Relaxed structures: P-3m1 Ta2C(0001) on Fm-3m Ar(111)

4 cells of Ta2C(0001) on 3 of Ar(111), with [2-1-10] along [1-21]; the film is strained by +2.2% and +2.2% in the plane and −1.3% along its normal. The learned potential PET-MAD placed the film on the substrate, for up to three pairs of terminations. DFT then relaxed up to 6 Å on each side of the interface, with the rest of the substrate held and the rest of the film rigid, and the same atoms of each slab alone.

The interface (21 Ar, 12 C and 24 Ta atoms), relaxed in r2SCAN+rVV10:
57
Lattice="0 6.3399 0 -5.4905 -3.1699 0 0 0 48" pbc="T T F"
Ar -3.694 -0.013 6.609
Ar -0.034 -0.013 6.609
Ar -1.864 3.157 6.609
Ar -3.703 -2.132 9.698
Ar -1.873 1.038 9.698
Ar -0.043 4.208 9.698
Ar -1.83 -1.057 12.838
Ar -3.66 2.113 12.838
Ar 0 2.113 12.838
Ar -3.66 0 15.826
Ar 0 0 15.826
Ar -1.83 3.17 15.826
Ar -3.66 -2.113 18.815
Ar -1.83 1.057 18.815
Ar 0 4.227 18.815
Ar -0.112 2.096 21.943
Ar -1.943 -1.072 21.95
Ar -3.761 2.085 21.969
Ar -3.838 -0.019 25.077
Ar -0.167 -0.025 25.066
Ar -2 3.148 25.05
Ta -3.928 -0.079 29.247
Ta -1.183 1.505 29.249
Ta -3.929 3.091 29.249
Ta -1.183 4.676 29.249
C -4.843 -1.663 30.434
C -2.099 -0.079 30.434
C -4.843 1.505 30.434
C -2.099 3.091 30.434
Ta -3.015 -1.666 31.661
Ta -0.27 -0.081 31.662
Ta -3.015 1.504 31.661
Ta -0.269 3.089 31.661
Ta -3.926 -0.073 34.105
Ta -1.18 1.512 34.105
Ta -3.926 3.096 34.105
Ta -1.18 4.681 34.105
C -4.841 -1.658 35.329
C -2.096 -0.073 35.329
C -4.841 1.512 35.329
C -2.096 3.097 35.329
Ta -3.01 -1.657 36.553
Ta -0.264 -0.072 36.553
Ta -3.01 1.512 36.553
Ta -0.264 3.098 36.553
Ta -3.92 -0.074 38.968
Ta -1.175 1.511 38.968
Ta -3.92 3.096 38.968
Ta -1.175 4.681 38.968
C -4.836 -1.658 40.167
C -2.091 -0.073 40.167
C -4.836 1.512 40.167
C -2.091 3.097 40.167
Ta -3.006 -1.66 41.388
Ta -0.261 -0.075 41.388
Ta -3.006 1.51 41.388
Ta -0.261 3.095 41.388

The strained slab of P-3m1 Ta2C(0001) alone (12 C and 24 Ta atoms), relaxed in r2SCAN+rVV10:
36
Lattice="0 6.3399 0 -5.4905 -3.1699 0 0 0 25.6" pbc="T T F"
Ta -3.932 -0.075 6.719
Ta -1.186 1.509 6.719
Ta -3.932 3.094 6.719
Ta -1.186 4.679 6.719
C -4.847 -1.66 7.905
C -2.102 -0.075 7.905
C -4.847 1.51 7.905
C -2.102 3.095 7.905
Ta -3.018 -1.662 9.134
Ta -0.273 -0.077 9.134
Ta -3.018 1.508 9.134
Ta -0.273 3.093 9.134
Ta -3.929 -0.07 11.576
Ta -1.183 1.515 11.576
Ta -3.929 3.099 11.576
Ta -1.183 4.684 11.576
C -4.844 -1.655 12.799
C -2.099 -0.07 12.799
C -4.844 1.515 12.799
C -2.099 3.1 12.799
Ta -3.013 -1.654 14.024
Ta -0.267 -0.07 14.024
Ta -3.013 1.516 14.024
Ta -0.267 3.1 14.024
Ta -3.923 -0.071 16.439
Ta -1.178 1.514 16.439
Ta -3.923 3.099 16.439
Ta -1.178 4.684 16.439
C -4.839 -1.655 17.638
C -2.094 -0.07 17.638
C -4.839 1.515 17.638
C -2.094 3.1 17.638
Ta -3.01 -1.657 18.859
Ta -0.264 -0.072 18.859
Ta -3.01 1.513 18.859
Ta -0.264 3.098 18.859
